Relaxed surfaces of ScNi3H (Pm-3m)

Miller indices refer to the conventional cell with roughly a = 3.7 Å. A slab's termination, or an adsorbate's site, needn't be the most stable one. Unless it was free, the lattice is the bulk crystal's, which may come from another functional.

A (111) slab (12 H, 36 Ni and 12 Sc atoms), relaxed in r2SCAN:
60
Lattice="5.2523 0 0 0 9.0973 0 0 0 27.7655" pbc="T T F"
H 0 0.002 7.751
H 2.626 1.514 7.905
H 0 6.063 7.937
Sc 0 3.055 8.403
Sc 2.626 7.56 8.412
Ni 1.292 0.744 8.6
Ni 3.96 0.744 8.6
Ni 2.626 3.054 8.614
Ni 1.339 5.296 8.619
Ni 3.914 5.296 8.619
Ni 0 7.61 8.605
Ni 2.626 9.079 10.646
Sc 0 0.001 10.723
Ni 1.294 2.28 10.651
Ni 3.959 2.28 10.651
Ni 0 4.529 10.656
Sc 2.626 4.547 10.717
Ni 1.326 6.836 10.651
Ni 3.926 6.836 10.651
H 0 3.035 11.639
H 2.626 7.581 11.641
Ni 0 1.532 12.84
Sc 2.626 1.517 12.755
Ni 1.299 3.782 12.842
Ni 3.954 3.782 12.842
Sc 0 6.064 12.76
Ni 2.626 6.081 12.841
Ni 1.326 8.332 12.84
Ni 3.926 8.332 12.84
H 2.626 4.554 13.884
H 0 9.092 13.881
Ni 1.327 0.767 14.924
Ni 3.925 0.767 14.924
Ni 2.626 3.017 14.925
Ni 1.3 5.314 14.926
Ni 3.952 5.314 14.926
Ni 0 7.565 14.925
Sc 0 3.032 15.011
Sc 2.626 7.582 15.005
H 2.626 1.514 16.127
H 0 6.065 16.124
Sc 0 0.001 17.049
Sc 2.626 4.548 17.043
Ni 2.626 0.02 17.11
Ni 1.333 2.269 17.115
Ni 3.92 2.269 17.115
Ni 0 4.567 17.119
Ni 1.3 6.81 17.114
Ni 3.953 6.81 17.114
Ni 1.287 8.35 19.147
Ni 3.965 8.35 19.147
Ni 0 1.494 19.152
Ni 1.334 3.805 19.166
Ni 3.919 3.805 19.166
Ni 2.626 6.036 19.16
Sc 2.626 1.494 19.362
Sc 0 6.086 19.354
H 2.626 7.583 19.829
H 0 3.034 19.861
H 2.626 4.547 20.015

A (111) slab (6 H, 18 Ni and 6 Sc atoms), relaxed in r2SCAN with the first 10 atoms held:
30
Lattice="5.2523 0 0 2.6262 4.5486 0 0 0 26.6934" pbc="T T F"
H 2.626 1.516 11.739
Ni 1.313 0.758 12.811
Ni 3.939 0.758 12.811
Ni 2.626 3.032 12.811
Sc 5.252 3.032 12.811
H 0 0 13.883
Sc 2.626 1.516 14.955
Ni 5.252 1.516 14.955
Ni 3.939 3.791 14.955
Ni 6.565 3.791 14.955
H 0 0 7.764
H 5.252 3.032 7.869
Sc 2.626 1.516 8.438
Ni 5.252 1.503 8.593
Ni 3.927 3.797 8.593
Ni 6.577 3.797 8.593
Sc 0 0 10.693
Ni 2.626 0.016 10.659
Ni 1.327 2.266 10.659
Ni 3.925 2.266 10.659
H 5.252 3.032 16.186
Sc 0 0 17.072
Ni 3.945 2.278 17.108
Ni 6.56 2.278 17.108
Ni 5.252 4.542 17.108
Ni 1.288 0.744 19.158
Ni 3.964 0.744 19.158
Ni 2.626 3.061 19.158
Sc 5.252 3.032 19.366
H 2.626 1.516 19.818
